Relaxed structures: In0.25Ga0.75As/In0.3125Al0.5Ga0.1875As on In0.25Ga0.75As(001)

Each layer is strained to the substrate's lattice, and an alloy is one quasirandom cell.

Bulk In0.3125Al0.5Ga0.1875As, strained in its (001) plane (8 Al, 16 As, 3 Ga and 5 In atoms), relaxed in r2SCAN+rVV10:
32
Lattice="8.1459 0 0 0 8.1459 0 0 0 11.6395" pbc="T T T"
In -0.001 0.001 0.681
In 4.074 0.001 0.677
Al 4.073 4.071 0.675
Ga 8.143 4.069 0.669
As 6.097 3.984 2.074
As 2.048 4.166 2.07
As 6.108 0.102 2.276
As 2.038 8.042 2.276
In 2.056 2.087 3.659
Ga 6.09 2.096 3.665
Al 2.056 6.05 3.662
In 6.09 6.06 3.666
As 8.051 2.145 5.116
As 0.1 5.997 5.116
As 4.166 2.048 5.205
As 3.976 6.1 5.207
In -0.001 -0.001 6.594
Al 4.075 0.002 6.603
Al 4.074 4.073 6.591
Al 8.144 4.072 6.592
As 2.036 4.058 7.977
As 6.109 4.095 7.978
As 2.132 0.005 8.111
As 6.017 8.139 8.11
Al 2.049 2.078 9.426
Ga 6.094 2.09 9.431
Al 2.052 6.059 9.432
Al 6.097 6.069 9.438
As 0.011 2.125 10.802
As 4.058 2.142 10.824
As 4.083 6.001 10.825
As 8.138 6.017 10.803

A superlattice of the two layers (10 Al, 48 As, 22 Ga and 16 In atoms), relaxed in r2SCAN:
96
Lattice="8.1459 0 0 0 8.1459 0 0 0 34.7441" pbc="T T T"
Ga 4.126 0.003 0.703
Ga 8.1 4.067 0.748
In 8.102 8.145 0.689
Ga 4.113 4.069 0.752
As 2.031 4.043 2.037
As 2.134 0.025 2.079
As 6.107 4.081 2.217
As 6.024 8.139 2.262
Ga 6.091 2.045 3.646
In 2.049 6.096 3.613
Ga 6.092 6.101 3.632
In 2.048 2.045 3.669
As 8.045 2.032 5.135
As 4.172 6.1 5.115
As 8.043 6.111 5.092
As 4.17 2.042 5.159
Ga 4.122 4.09 6.498
Ga 8.092 4.091 6.496
Ga 4.124 8.124 6.502
Ga 8.093 8.124 6.499
As 2.047 4.158 7.802
As 2.037 8.055 7.816
As 6.094 4.074 7.936
As 6.109 8.143 7.95
In 2.061 2.041 9.314
Ga 6.093 2.044 9.319
Ga 2.059 6.098 9.294
Ga 6.097 6.101 9.314
As 8.14 6.036 10.649
As 8.044 2.113 10.744
As 4.094 6.121 10.736
As 4.184 2.018 10.829
Ga 4.124 4.093 12.142
Ga 8.089 4.1 12.132
Ga 4.139 8.121 12.207
In 8.096 8.121 12.203
As 2.03 4.089 13.402
As 6.108 4.095 13.615
As 2.139 8.13 13.578
As 6.026 8.133 13.787
In 2.047 2.099 15.047
Ga 6.09 2.096 15.092
In 2.05 6.045 15.102
Ga 6.091 6.056 15.104
As 8.067 2.134 16.543
As 4.145 2.151 16.565
As 4.179 5.997 16.593
As 8.038 6.014 16.568
In 4.106 0.008 18.041
In 8.108 0.008 18.047
Ga 8.1 4.067 18.046
Al 4.102 4.065 18.051
As 2.042 4.168 19.393
As 6.088 3.98 19.476
As 2.037 8.046 19.594
As 6.105 0.108 19.671
In 2.055 2.09 20.984
Ga 6.088 2.097 21.045
Al 2.054 6.054 20.984
In 6.087 6.063 21.038
As 0.111 5.996 22.449
As 4.149 2.05 22.548
As 8.064 2.147 22.458
As 3.959 6.101 22.542
Al 4.068 0.001 23.929
Al 0.003 4.075 23.921
Al 4.066 4.077 23.919
In 0.006 8.144 23.917
As 2.035 4.061 25.298
As 6.107 4.096 25.29
As 2.131 0.005 25.427
As 6.017 8.138 25.417
Al 2.049 2.077 26.726
Ga 6.094 2.087 26.733
Al 2.051 6.063 26.735
Al 6.096 6.072 26.741
As 0.015 2.122 28.092
As 4.054 2.139 28.114
As 4.08 6.006 28.115
As 8.14 6.022 28.092
In 0.01 0 29.608
In 4.064 0.001 29.605
Ga 0.006 4.07 29.58
Al 4.067 4.071 29.586
As 6.098 3.986 30.951
As 2.051 4.165 30.984
As 6.109 0.106 31.178
As 2.038 8.039 31.216
Ga 6.093 2.114 32.536
In 6.094 6.05 32.534
In 2.057 2.098 32.581
Al 2.058 6.036 32.585
As 8.028 2.157 33.996
As 0.077 5.981 34.002
As 4.194 2.065 34.08
As 4.01 6.081 34.088
